Relaxed structures from a DFT study of the etch step (*Ge)3GeCl + NH3(g) → (*Ge)3Ge(NH2) + HCl(g) (NH3 replacing Cl) on Ge(111), with one Cl on each top Ge atom

They can include metastable forms, forms that only their symmetry keeps from distorting, and reference structures, such as a clean host or a free molecule. Many lattices were held, and may come from another functional. Learned potentials proposed many of the starting structures, and made any amorphous part.

A slab (9 Cl, 54 Ge, 12 H and 1 N atoms), relaxed in r2SCAN+rVV10 with the first 27 atoms held:
76
Lattice="11.9997 0 0 -5.9999 10.3921 0 0 0 27.5" pbc="T T F"
H 0 0 6
H 4 0 6
H 8 0 6
H -2 3.464 6
H 2 3.464 6
H 6 3.464 6
H -4 6.928 6
H 0 6.928 6
H 4 6.928 6
Ge 0 0 7.541
Ge 4 0 7.541
Ge 8 0 7.541
Ge -2 3.464 7.541
Ge 2 3.464 7.541
Ge 6 3.464 7.541
Ge -4 6.928 7.541
Ge 0 6.928 7.541
Ge 4 6.928 7.541
Ge 0 2.309 8.357
Ge 4 2.309 8.357
Ge 8 2.309 8.357
Ge -2 5.773 8.357
Ge 2 5.773 8.357
Ge 6 5.773 8.357
Ge -4 9.237 8.357
Ge 0 9.237 8.357
Ge 4 9.237 8.357
Ge -0.007 2.302 10.798
Ge 4.002 2.304 10.767
Ge 8.012 2.302 10.799
Ge -1.998 5.766 10.79
Ge 2.001 5.778 10.798
Ge 6.003 5.775 10.8
Ge -4.006 9.224 10.799
Ge 0.011 9.225 10.799
Ge 4.005 9.231 10.811
Ge 2.011 1.152 11.575
Ge 5.996 1.154 11.577
Ge 0.003 4.614 11.611
Ge 4.003 4.603 11.578
Ge 8.005 4.613 11.615
Ge -1.996 8.073 11.61
Ge 10.005 1.14 11.663
Ge 2.013 8.08 11.663
Ge 5.997 8.078 11.669
Ge 2.014 1.154 14.002
Ge 5.994 1.156 14.004
Ge 4.006 4.61 14.006
Ge 10.007 1.136 14.143
Ge 0.012 4.611 14.063
Ge 8.004 4.611 14.067
Ge -1.994 8.076 14.063
Ge 2.016 8.085 14.144
Ge 5.997 8.081 14.152
Ge 4.006 0 14.811
Ge -1.99 3.462 14.848
Ge 2.02 3.452 14.816
Ge 5.997 3.455 14.818
Ge 0.056 0.021 14.878
Ge 7.957 0.025 14.871
Ge -3.986 6.917 14.861
Ge 0.004 6.918 14.851
Ge 4.005 6.871 14.884
Cl 0.574 0.319 16.972
Cl 7.461 0.314 16.971
Cl -1.98 3.449 17.015
Cl 2.012 3.46 16.976
Cl 6.022 3.463 16.977
Cl 4.009 6.284 16.975
Cl -3.986 6.921 17.028
Cl 0.021 6.918 17.018
Cl -1.983 10.364 16.971
N 4.021 9.235 17.058
H 3.206 8.768 17.44
H 4.833 8.767 17.447
H 4.02 10.176 17.438

A slab (9 Cl, 54 Ge, 12 H and 1 N atoms), relaxed in r2SCAN+rVV10 with the first 27 atoms held:
76
Lattice="11.9997 0 0 -5.9999 10.3921 0 0 0 27.5" pbc="T T F"
H 0 0 6
H 4 0 6
H 8 0 6
H -2 3.464 6
H 2 3.464 6
H 6 3.464 6
H -4 6.928 6
H 0 6.928 6
H 4 6.928 6
Ge 0 0 7.541
Ge 4 0 7.541
Ge 8 0 7.541
Ge -2 3.464 7.541
Ge 2 3.464 7.541
Ge 6 3.464 7.541
Ge -4 6.928 7.541
Ge 0 6.928 7.541
Ge 4 6.928 7.541
Ge 0 2.309 8.357
Ge 4 2.309 8.357
Ge 8 2.309 8.357
Ge -2 5.773 8.357
Ge 2 5.773 8.357
Ge 6 5.773 8.357
Ge -4 9.237 8.357
Ge 0 9.237 8.357
Ge 4 9.237 8.357
Ge 0 2.312 10.794
Ge 4.004 2.311 10.77
Ge 8.008 2.314 10.794
Ge -1.997 5.773 10.79
Ge 2.019 5.767 10.799
Ge 5.986 5.766 10.799
Ge -4.012 9.216 10.805
Ge 0.018 9.218 10.805
Ge 4.003 9.24 10.807
Ge 2.013 1.148 11.568
Ge 5.998 1.15 11.568
Ge 10.004 1.156 11.638
Ge 0.006 4.625 11.607
Ge 4.004 4.597 11.64
Ge 8.001 4.627 11.609
Ge -1.995 8.077 11.622
Ge 2.028 8.067 11.662
Ge 5.98 8.067 11.663
Ge 2.048 1.224 13.995
Ge 5.965 1.22 13.994
Ge 10.005 1.174 14.102
Ge 0.017 4.626 14.057
Ge 7.997 4.627 14.059
Ge 4.011 4.789 14.089
Ge -1.992 8.096 14.08
Ge 2.02 8.106 14.137
Ge 6.002 8.11 14.139
Ge 4.007 0.025 14.814
Ge 0.081 0.072 14.8
Ge 7.933 0.068 14.799
Ge -1.992 3.495 14.844
Ge 2.05 3.515 14.815
Ge 5.971 3.508 14.819
Ge 0.012 6.936 14.846
Ge -3.991 6.936 14.851
Ge 4.014 7.075 15.166
H 3.995 9.561 16.752
N 4.002 8.55 16.858
Cl 4.011 0.023 16.976
Cl 0.285 0.217 16.977
Cl 7.733 0.221 16.976
Cl 1.865 3.308 16.962
Cl 6.169 3.293 16.964
Cl -1.985 3.514 17.009
Cl 4.04 5.804 17.009
Cl 0.083 6.941 17.02
Cl 7.945 6.945 17.024
H 3.182 8.298 17.405
H 4.825 8.31 17.407

A slab (9 Cl, 54 Ge, 12 H and 1 N atoms), relaxed in r2SCAN+rVV10 with the first 27 atoms held:
76
Lattice="11.9997 0 0 -5.9999 10.3921 0 0 0 27.5" pbc="T T F"
H 0 0 6
H 4 0 6
H 8 0 6
H -2 3.464 6
H 2 3.464 6
H 6 3.464 6
H -4 6.928 6
H 0 6.928 6
H 4 6.928 6
Ge 0 0 7.541
Ge 4 0 7.541
Ge 8 0 7.541
Ge -2 3.464 7.541
Ge 2 3.464 7.541
Ge 6 3.464 7.541
Ge -4 6.928 7.541
Ge 0 6.928 7.541
Ge 4 6.928 7.541
Ge 0 2.309 8.357
Ge 4 2.309 8.357
Ge 8 2.309 8.357
Ge -2 5.773 8.357
Ge 2 5.773 8.357
Ge 6 5.773 8.357
Ge -4 9.237 8.357
Ge 0 9.237 8.357
Ge 4 9.237 8.357
Ge 0.008 2.317 10.793
Ge 7.996 2.319 10.793
Ge 4.001 2.431 10.809
Ge 2.116 5.705 10.802
Ge 5.886 5.711 10.801
Ge -1.997 5.773 10.798
Ge -3.993 9.239 10.795
Ge -0.001 9.241 10.795
Ge 4.002 9.256 10.787
Ge 2.01 8.046 11.529
Ge 5.997 8.048 11.531
Ge 2.035 1.171 11.571
Ge 5.972 1.173 11.571
Ge 10.003 1.175 11.613
Ge 0.041 4.641 11.566
Ge 7.964 4.645 11.562
Ge -1.994 8.078 11.639
Ge 4.004 4.616 12.022
Ge 2.03 1.182 14.019
Ge 5.967 1.179 14.018
Ge 0.026 4.628 14.009
Ge 7.976 4.629 14.004
Ge 1.995 8.097 13.962
Ge 6.007 8.095 13.966
Ge 10.002 1.202 14.075
Ge -1.997 8.086 14.119
Ge 0.014 0.011 14.773
Ge 7.988 0.012 14.765
Ge -1.998 3.534 14.819
Ge 0.043 6.924 14.815
Ge 7.965 6.922 14.812
Ge 3.999 0.016 14.854
Ge 4 7.04 14.881
Ge 1.896 3.412 15.008
Ge 6.11 3.406 15.007
Ge 4.003 4.632 15.333
N 4.002 7.692 16.797
H 4.009 8.713 16.876
Cl 4.01 0.071 17.021
Cl 1.291 2.94 17.038
Cl 6.723 2.938 17.035
Cl -1.996 3.737 16.972
Cl 0.318 6.861 16.985
Cl 7.706 6.86 16.984
Cl 2.041 10.21 16.953
Cl 5.969 10.207 16.961
H 3.174 7.328 17.272
H 4.824 7.317 17.275
Cl 4.004 4.795 17.566

A slab (9 Cl, 54 Ge, 12 H and 1 N atoms), relaxed in r2SCAN+rVV10 with the first 27 atoms held:
76
Lattice="11.9997 0 0 -5.9999 10.3921 0 0 0 27.5" pbc="T T F"
H 0 0 6
H 4 0 6
H 8 0 6
H -2 3.464 6
H 2 3.464 6
H 6 3.464 6
H -4 6.928 6
H 0 6.928 6
H 4 6.928 6
Ge 0 0 7.541
Ge 4 0 7.541
Ge 8 0 7.541
Ge -2 3.464 7.541
Ge 2 3.464 7.541
Ge 6 3.464 7.541
Ge -4 6.928 7.541
Ge 0 6.928 7.541
Ge 4 6.928 7.541
Ge 0 2.309 8.357
Ge 4 2.309 8.357
Ge 8 2.309 8.357
Ge -2 5.773 8.357
Ge 2 5.773 8.357
Ge 6 5.773 8.357
Ge -4 9.237 8.357
Ge 0 9.237 8.357
Ge 4 9.237 8.357
Ge 0.005 2.314 10.796
Ge 7.995 2.315 10.795
Ge 3.996 2.433 10.808
Ge 2.113 5.706 10.802
Ge 5.886 5.709 10.801
Ge -2 5.77 10.796
Ge -3.994 9.239 10.793
Ge -0.004 9.24 10.793
Ge 4.001 9.257 10.789
Ge 2.008 8.048 11.526
Ge 5.997 8.047 11.528
Ge 2.033 1.17 11.57
Ge 5.968 1.172 11.568
Ge 10.001 1.172 11.626
Ge 0.039 4.64 11.565
Ge 7.963 4.64 11.563
Ge -1.997 8.075 11.633
Ge 4.002 4.619 12.024
Ge 2.036 1.178 14.016
Ge 5.972 1.178 14.014
Ge 0.026 4.63 14.008
Ge 7.978 4.627 14.006
Ge 1.996 8.094 13.958
Ge 6.011 8.088 13.96
Ge 10.009 1.199 14.095
Ge -1.996 8.084 14.108
Ge 0.027 0.002 14.773
Ge 4.006 0.01 14.849
Ge 7.989 0.009 14.768
Ge -1.996 3.536 14.827
Ge 0.04 6.925 14.813
Ge 7.973 6.921 14.812
Ge 4.001 7.056 14.89
Ge 1.896 3.408 15.001
Ge 6.11 3.406 15.001
Ge 4.002 4.635 15.301
N 4.007 7.716 16.787
Cl 4.011 0.071 17.015
Cl 1.279 2.942 17.028
Cl 6.717 2.945 17.033
Cl -1.994 3.729 16.98
Cl 0.28 6.871 16.981
Cl 7.74 6.861 16.98
H 3.186 8.298 16.99
H 4.836 8.288 16.99
Cl 1.982 10.201 16.963
Cl 6.045 10.189 16.968
H 4.003 6.878 17.392
Cl 4 4.764 17.558

A slab (9 Cl, 54 Ge, 12 H and 1 N atoms), relaxed in r2SCAN+rVV10 with the first 27 atoms held:
76
Lattice="11.9997 0 0 -5.9999 10.3921 0 0 0 27.5" pbc="T T F"
H 0 0 6
H 4 0 6
H 8 0 6
H -2 3.464 6
H 2 3.464 6
H 6 3.464 6
H -4 6.928 6
H 0 6.928 6
H 4 6.928 6
Ge 0 0 7.541
Ge 4 0 7.541
Ge 8 0 7.541
Ge -2 3.464 7.541
Ge 2 3.464 7.541
Ge 6 3.464 7.541
Ge -4 6.928 7.541
Ge 0 6.928 7.541
Ge 4 6.928 7.541
Ge 0 2.309 8.357
Ge 4 2.309 8.357
Ge 8 2.309 8.357
Ge -2 5.773 8.357
Ge 2 5.773 8.357
Ge 6 5.773 8.357
Ge -4 9.237 8.357
Ge 0 9.237 8.357
Ge 4 9.237 8.357
Ge 0.005 2.296 10.795
Ge 4 2.308 10.804
Ge 8 2.296 10.793
Ge -1.998 5.765 10.795
Ge 2.006 5.759 10.79
Ge 6.006 5.76 10.793
Ge -3.996 9.229 10.803
Ge 0.001 9.227 10.791
Ge 4.009 9.223 10.788
Ge 2.005 1.145 11.638
Ge 6.001 1.142 11.617
Ge 10.004 1.14 11.607
Ge 0.005 4.606 11.609
Ge 4.008 4.618 11.636
Ge 8.006 4.604 11.616
Ge -1.993 8.072 11.626
Ge 2.006 8.07 11.591
Ge 6.005 8.065 11.619
Ge 2.042 8.055 14.028
Ge 2.017 1.141 14.099
Ge 6.012 1.142 14.071
Ge 10.01 1.142 14.057
Ge 0.011 4.605 14.06
Ge 4.022 4.629 14.091
Ge 8.012 4.603 14.068
Ge -1.983 8.069 14.082
Ge 6.007 8.055 14.069
Ge -1.985 3.448 14.847
Ge 2.021 3.463 14.843
Ge 0.039 6.92 14.82
Ge 2.015 10.359 14.816
Ge 6.006 10.366 14.833
Ge 6.016 3.448 14.856
Ge -3.984 6.911 14.85
Ge 4.023 6.924 14.917
Ge -1.978 10.375 14.867
N 4.044 6.941 16.777
Cl -1.958 3.432 17.006
Cl 6.034 3.445 17.012
Cl 2.057 3.534 17.01
Cl 0.122 6.912 16.99
Cl 7.993 6.898 17.008
Cl 2.061 10.301 16.986
Cl 5.955 10.287 17.002
Cl -1.966 10.371 17.027
H 3.172 6.559 17.146
H 4.113 7.9 17.12
H 5.076 6.261 18.209
Cl 5.428 6.047 19.454

A slab (9 Cl, 54 Ge, 12 H and 1 N atoms), relaxed in r2SCAN+rVV10 with the first 27 atoms held:
76
Lattice="11.9997 0 0 -5.9999 10.3921 0 0 0 27.5" pbc="T T F"
H 0 0 6
H 4 0 6
H 8 0 6
H -2 3.464 6
H 2 3.464 6
H 6 3.464 6
H -4 6.928 6
H 0 6.928 6
H 4 6.928 6
Ge 0 0 7.541
Ge 4 0 7.541
Ge 8 0 7.541
Ge -2 3.464 7.541
Ge 2 3.464 7.541
Ge 6 3.464 7.541
Ge -4 6.928 7.541
Ge 0 6.928 7.541
Ge 4 6.928 7.541
Ge 0 2.309 8.357
Ge 4 2.309 8.357
Ge 8 2.309 8.357
Ge -2 5.773 8.357
Ge 2 5.773 8.357
Ge 6 5.773 8.357
Ge -4 9.237 8.357
Ge 0 9.237 8.357
Ge 4 9.237 8.357
Ge 0.003 2.318 10.795
Ge 4.002 2.32 10.795
Ge 8.002 2.316 10.794
Ge -1.998 5.781 10.796
Ge 2.003 5.78 10.796
Ge 6.003 5.782 10.796
Ge -3.996 9.248 10.796
Ge 0.002 9.243 10.795
Ge 4.003 9.244 10.794
Ge 2.005 1.163 11.62
Ge 6.001 1.16 11.613
Ge 10.004 1.161 11.613
Ge 0.003 4.625 11.62
Ge 4.005 4.627 11.623
Ge 8.004 4.624 11.619
Ge -1.997 8.089 11.619
Ge 2.004 8.088 11.615
Ge 6.005 8.09 11.618
Ge 2.006 1.158 14.072
Ge 6.001 1.161 14.064
Ge 10.008 1.153 14.064
Ge 0.004 4.618 14.074
Ge 4.003 4.628 14.077
Ge 8.005 4.625 14.073
Ge -1.996 8.086 14.073
Ge 2.003 8.083 14.067
Ge 6.005 8.091 14.07
Ge 8.003 0.002 14.833
Ge -1.997 3.46 14.848
Ge 6.005 3.468 14.848
Ge 0.004 6.928 14.849
Ge 0.009 0.004 14.856
Ge 4.006 0.002 14.852
Ge 2.007 3.466 14.854
Ge -3.996 6.933 14.852
Ge 4.008 6.937 14.854
Cl -0.003 0.004 17.011
Cl 4.013 0.003 17.012
Cl -1.989 3.453 17.012
Cl 2.008 3.463 17.014
Cl 6.015 3.461 17.009
Cl -3.991 6.936 17.012
Cl 0.007 6.926 17.01
Cl 4.016 6.94 17.012
Cl 1.993 10.386 16.999
H 9.941 0.82 19.159
H 3.967 9.591 19.206
N 10.301 0.029 19.684
H 9.849 0.048 20.592

A slab (9 Cl, 54 Ge, 12 H and 1 N atoms), relaxed in r2SCAN+rVV10 with the first 27 atoms held:
76
Lattice="11.9997 0 0 -5.9999 10.3921 0 0 0 27.5" pbc="T T F"
H 0 0 6
H 4 0 6
H 8 0 6
H -2 3.464 6
H 2 3.464 6
H 6 3.464 6
H -4 6.928 6
H 0 6.928 6
H 4 6.928 6
Ge 0 0 7.541
Ge 4 0 7.541
Ge 8 0 7.541
Ge -2 3.464 7.541
Ge 2 3.464 7.541
Ge 6 3.464 7.541
Ge -4 6.928 7.541
Ge 0 6.928 7.541
Ge 4 6.928 7.541
Ge 0 2.309 8.357
Ge 4 2.309 8.357
Ge 8 2.309 8.357
Ge -2 5.773 8.357
Ge 2 5.773 8.357
Ge 6 5.773 8.357
Ge -4 9.237 8.357
Ge 0 9.237 8.357
Ge 4 9.237 8.357
Ge 0 2.315 10.799
Ge 4.004 2.315 10.799
Ge 8.001 2.306 10.791
Ge -1.991 5.762 10.799
Ge 2 5.769 10.813
Ge 5.993 5.763 10.799
Ge -3.999 9.233 10.766
Ge 0.01 9.23 10.799
Ge 3.991 9.232 10.799
Ge 2.004 1.14 11.576
Ge 6.005 1.151 11.614
Ge 10.001 1.152 11.616
Ge 8.002 4.612 11.614
Ge -2.006 8.082 11.578
Ge 6.009 8.083 11.575
Ge 0.008 4.617 11.668
Ge 3.995 4.618 11.667
Ge 2.002 8.07 11.665
Ge 2.01 1.146 14.002
Ge -2.006 8.089 14.004
Ge 6.012 8.083 14.002
Ge 10.014 1.15 14.071
Ge 6.009 1.151 14.066
Ge 0.012 4.622 14.149
Ge 3.999 4.623 14.15
Ge 8.008 4.618 14.066
Ge 2.004 8.072 14.147
Ge -3.994 6.934 14.815
Ge -5.975 10.381 14.816
Ge -1.998 10.388 14.817
Ge 8.012 0.004 14.862
Ge 2.007 3.408 14.877
Ge 6.015 3.458 14.859
Ge 10.002 3.456 14.864
Ge -0.045 6.955 14.873
Ge 4.053 6.954 14.878
Cl 4.03 0.002 16.976
Cl 2.01 2.818 16.974
Cl -1.979 3.455 17.032
Cl 6.019 3.457 17.026
Cl -3.983 6.905 16.975
Cl -0.542 7.239 16.974
Cl 4.569 7.246 16.968
Cl -5.978 10.384 16.975
Cl 2.019 10.384 17.03
N 2.02 5.77 17.051
H 1.205 5.3 17.432
H 2.832 5.3 17.439
H 2.018 6.709 17.434

A slab (9 Cl, 54 Ge, 12 H and 1 N atoms), relaxed in r2SCAN+rVV10 with the first 27 atoms held:
76
Lattice="11.9997 0 0 -5.9999 10.3921 0 0 0 27.5" pbc="T T F"
H 0 0 6
H 4 0 6
H 8 0 6
H -2 3.464 6
H 2 3.464 6
H 6 3.464 6
H -4 6.928 6
H 0 6.928 6
H 4 6.928 6
Ge 0 0 7.541
Ge 4 0 7.541
Ge 8 0 7.541
Ge -2 3.464 7.541
Ge 2 3.464 7.541
Ge 6 3.464 7.541
Ge -4 6.928 7.541
Ge 0 6.928 7.541
Ge 4 6.928 7.541
Ge 0 2.309 8.357
Ge 4 2.309 8.357
Ge 8 2.309 8.357
Ge -2 5.773 8.357
Ge 2 5.773 8.357
Ge 6 5.773 8.357
Ge -4 9.237 8.357
Ge 0 9.237 8.357
Ge 4 9.237 8.357
Ge -0.012 2.304 10.795
Ge 3.988 2.305 10.795
Ge 7.989 2.303 10.795
Ge -2.009 5.768 10.795
Ge 1.992 5.769 10.794
Ge 5.992 5.768 10.794
Ge -4.012 9.232 10.795
Ge -0.011 9.233 10.794
Ge 3.987 9.232 10.795
Ge 1.989 1.148 11.617
Ge 5.99 1.149 11.618
Ge 9.99 1.148 11.619
Ge -0.007 4.614 11.617
Ge 3.993 4.614 11.617
Ge 7.993 4.612 11.617
Ge -2.009 8.077 11.614
Ge 1.99 8.077 11.617
Ge 5.988 8.077 11.615
Ge 2.002 1.152 14.07
Ge 6.007 1.157 14.071
Ge 10.007 1.153 14.072
Ge 0.003 4.622 14.069
Ge 4 4.62 14.069
Ge 8.005 4.617 14.069
Ge -1.992 8.086 14.064
Ge 2.007 8.081 14.068
Ge 5.994 8.075 14.065
Ge 4.008 0.003 14.846
Ge -1.993 3.464 14.849
Ge 2.002 3.462 14.846
Ge 6.003 3.467 14.848
Ge -3.993 6.93 14.83
Ge 0.007 6.931 14.848
Ge -5.993 10.383 14.848
Ge 2.008 10.39 14.848
Ge 4.002 6.923 14.86
Cl 4.02 -0.001 17.007
Cl -1.992 3.459 17.01
Cl 2.01 3.459 17.006
Cl 6.008 3.467 17.01
Cl -3.968 6.936 16.996
Cl 0.02 6.926 17.007
Cl 4.035 6.937 17.009
Cl -5.982 10.38 17.012
Cl 2.022 10.379 17.007
H 6.085 7.996 19.041
H 6.136 6.404 19.351
N 5.744 7.282 19.677
H 6.162 7.471 20.582

A slab (8 Cl, 54 Ge, 11 H and 1 N atoms), relaxed in r2SCAN+rVV10 with the first 27 atoms held:
74
Lattice="11.9997 0 0 -5.9999 10.3921 0 0 0 27.5" pbc="T T F"
H 0 0 6
H 4 0 6
H 8 0 6
H -2 3.464 6
H 2 3.464 6
H 6 3.464 6
H -4 6.928 6
H 0 6.928 6
H 4 6.928 6
Ge 0 0 7.541
Ge 4 0 7.541
Ge 8 0 7.541
Ge -2 3.464 7.541
Ge 2 3.464 7.541
Ge 6 3.464 7.541
Ge -4 6.928 7.541
Ge 0 6.928 7.541
Ge 4 6.928 7.541
Ge 0 2.309 8.357
Ge 4 2.309 8.357
Ge 8 2.309 8.357
Ge -2 5.773 8.357
Ge 2 5.773 8.357
Ge 6 5.773 8.357
Ge -4 9.237 8.357
Ge 0 9.237 8.357
Ge 4 9.237 8.357
Ge 0.003 2.311 10.794
Ge 4.002 2.311 10.8
Ge 7.998 2.307 10.794
Ge -1.999 5.772 10.794
Ge 2 5.775 10.793
Ge 5.997 5.773 10.789
Ge -3.999 9.235 10.793
Ge 0.003 9.236 10.8
Ge 3.999 9.235 10.79
Ge 2.002 1.151 11.616
Ge 6.003 1.152 11.629
Ge 10.002 1.153 11.609
Ge 0.003 4.619 11.62
Ge 3.999 4.623 11.619
Ge 7.999 4.617 11.606
Ge -1.998 8.08 11.621
Ge 2.005 8.079 11.62
Ge 6.001 8.081 11.605
Ge 5.967 8.059 14.047
Ge 2 1.149 14.068
Ge 6.002 1.148 14.088
Ge 10.005 1.152 14.059
Ge 0.006 4.619 14.074
Ge 3.994 4.639 14.068
Ge 8.001 4.619 14.056
Ge -1.994 8.073 14.076
Ge 2.024 8.062 14.07
Ge -1.999 3.462 14.834
Ge 2.008 3.456 14.845
Ge 5.994 3.47 14.825
Ge 7.984 6.933 14.822
Ge -2.002 10.382 14.85
Ge 2.012 10.375 14.832
Ge 6.002 10.367 14.821
Ge 0.013 6.928 14.854
Ge 3.99 6.913 14.932
N 3.836 6.824 16.754
Cl 2.007 3.426 17.007
Cl 9.985 3.447 16.996
Cl 5.969 3.534 16.998
Cl -0.009 6.923 17.015
Cl 7.925 6.914 16.992
Cl 2.057 10.324 17.005
Cl 5.97 10.318 16.992
Cl -2.001 10.379 17.012
H 4.556 6.259 17.196
H 3.807 7.737 17.199

A slab (8 Cl, 54 Ge, 11 H and 1 N atoms), relaxed in r2SCAN+rVV10 with the first 27 atoms held:
74
Lattice="11.9997 0 0 -5.9999 10.3921 0 0 0 27.5" pbc="T T F"
H 0 0 6
H 4 0 6
H 8 0 6
H -2 3.464 6
H 2 3.464 6
H 6 3.464 6
H -4 6.928 6
H 0 6.928 6
H 4 6.928 6
Ge 0 0 7.541
Ge 4 0 7.541
Ge 8 0 7.541
Ge -2 3.464 7.541
Ge 2 3.464 7.541
Ge 6 3.464 7.541
Ge -4 6.928 7.541
Ge 0 6.928 7.541
Ge 4 6.928 7.541
Ge 0 2.309 8.358
Ge 4 2.309 8.358
Ge 8 2.309 8.358
Ge -2 5.773 8.358
Ge 2 5.773 8.358
Ge 6 5.773 8.358
Ge -4 9.237 8.358
Ge 0 9.237 8.358
Ge 4 9.237 8.358
Ge 0.004 2.309 10.796
Ge 4.004 2.309 10.794
Ge 8.002 2.307 10.797
Ge -1.998 5.771 10.796
Ge 2.004 5.777 10.793
Ge 6.004 5.772 10.794
Ge -3.998 9.236 10.801
Ge 0.005 9.234 10.8
Ge 4.006 9.238 10.794
Ge 2.006 1.155 11.62
Ge 6.003 1.152 11.622
Ge 10.005 1.154 11.622
Ge 0.006 4.619 11.613
Ge 4.003 4.619 11.608
Ge 8.004 4.615 11.62
Ge -1.996 8.079 11.627
Ge 2.011 8.083 11.623
Ge 6.002 8.079 11.622
Ge 2.002 1.158 14.074
Ge 6.003 1.159 14.077
Ge 10.001 1.154 14.077
Ge 0.002 4.614 14.065
Ge 7.999 4.617 14.072
Ge 3.999 4.665 14.053
Ge -1.993 8.084 14.086
Ge 2.032 8.082 14.074
Ge 5.984 8.08 14.072
Ge 2.02 3.476 14.827
Ge 5.98 3.477 14.828
Ge 0.024 6.929 14.829
Ge 7.993 6.932 14.834
Ge 4.003 0.005 14.857
Ge 8 0 14.856
Ge -1.998 3.465 14.852
Ge 4.009 6.952 14.939
Ge -5.994 10.391 14.852
N 4.011 7.14 16.76
Cl 0.029 0.021 17.013
Cl 7.988 0.024 17.017
Cl -1.989 3.482 17.015
Cl 2.044 3.526 16.998
Cl 5.964 3.525 16.999
Cl 0.098 6.92 17.001
Cl 7.922 6.926 17.007
Cl -1.994 10.385 17.019
H 3.194 6.735 17.208
H 4.849 6.775 17.203

A slab (8 Cl, 54 Ge, 11 H and 1 N atoms), relaxed in r2SCAN+rVV10 with the first 27 atoms held:
74
Lattice="11.9997 0 0 -5.9999 10.3921 0 0 0 27.5" pbc="T T F"
H 0 0 6
H 4 0 6
H 8 0 6
H -2 3.464 6
H 2 3.464 6
H 6 3.464 6
H -4 6.928 6
H 0 6.928 6
H 4 6.928 6
Ge 0 0 7.541
Ge 4 0 7.541
Ge 8 0 7.541
Ge -2 3.464 7.541
Ge 2 3.464 7.541
Ge 6 3.464 7.541
Ge -4 6.928 7.541
Ge 0 6.928 7.541
Ge 4 6.928 7.541
Ge 0 2.309 8.357
Ge 4 2.309 8.357
Ge 8 2.309 8.357
Ge -2 5.773 8.357
Ge 2 5.773 8.357
Ge 6 5.773 8.357
Ge -4 9.237 8.357
Ge 0 9.237 8.357
Ge 4 9.237 8.357
Ge 0.006 2.307 10.794
Ge 4.002 2.312 10.801
Ge 8.001 2.308 10.794
Ge -1.998 5.773 10.794
Ge 2.006 5.773 10.792
Ge 6.003 5.77 10.793
Ge -3.999 9.238 10.801
Ge 0.003 9.238 10.793
Ge 4.002 9.231 10.79
Ge 10.004 1.15 11.605
Ge 2.004 1.155 11.633
Ge 6.003 1.152 11.62
Ge 0.006 4.617 11.608
Ge 4.006 4.622 11.627
Ge 8.004 4.616 11.618
Ge -1.994 8.082 11.62
Ge 2.003 8.08 11.609
Ge 6.002 8.075 11.617
Ge 2.005 1.147 14.093
Ge 10 1.148 14.055
Ge 6.008 1.15 14.075
Ge 0.006 4.616 14.058
Ge 4.013 4.635 14.079
Ge 8.003 4.615 14.072
Ge -1.994 8.076 14.074
Ge 2.043 8.056 14.052
Ge 5.988 8.056 14.068
Ge -1.99 3.456 14.835
Ge 2.015 3.469 14.834
Ge -3.995 6.924 14.85
Ge 0.026 6.93 14.822
Ge 2.007 10.364 14.824
Ge 5.996 10.368 14.827
Ge 6.006 3.457 14.855
Ge 4.024 6.913 14.941
Ge -1.989 10.383 14.857
N 4.194 6.827 16.761
Cl -1.957 3.436 16.998
Cl 6.037 3.423 17.015
Cl 2.044 3.531 17.006
Cl -3.964 6.916 17.011
Cl 0.089 6.913 16.993
Cl 2.052 10.324 16.994
Cl 5.954 10.302 17
Cl -1.984 10.375 17.02
H 3.426 6.344 17.219
H 4.329 7.734 17.199
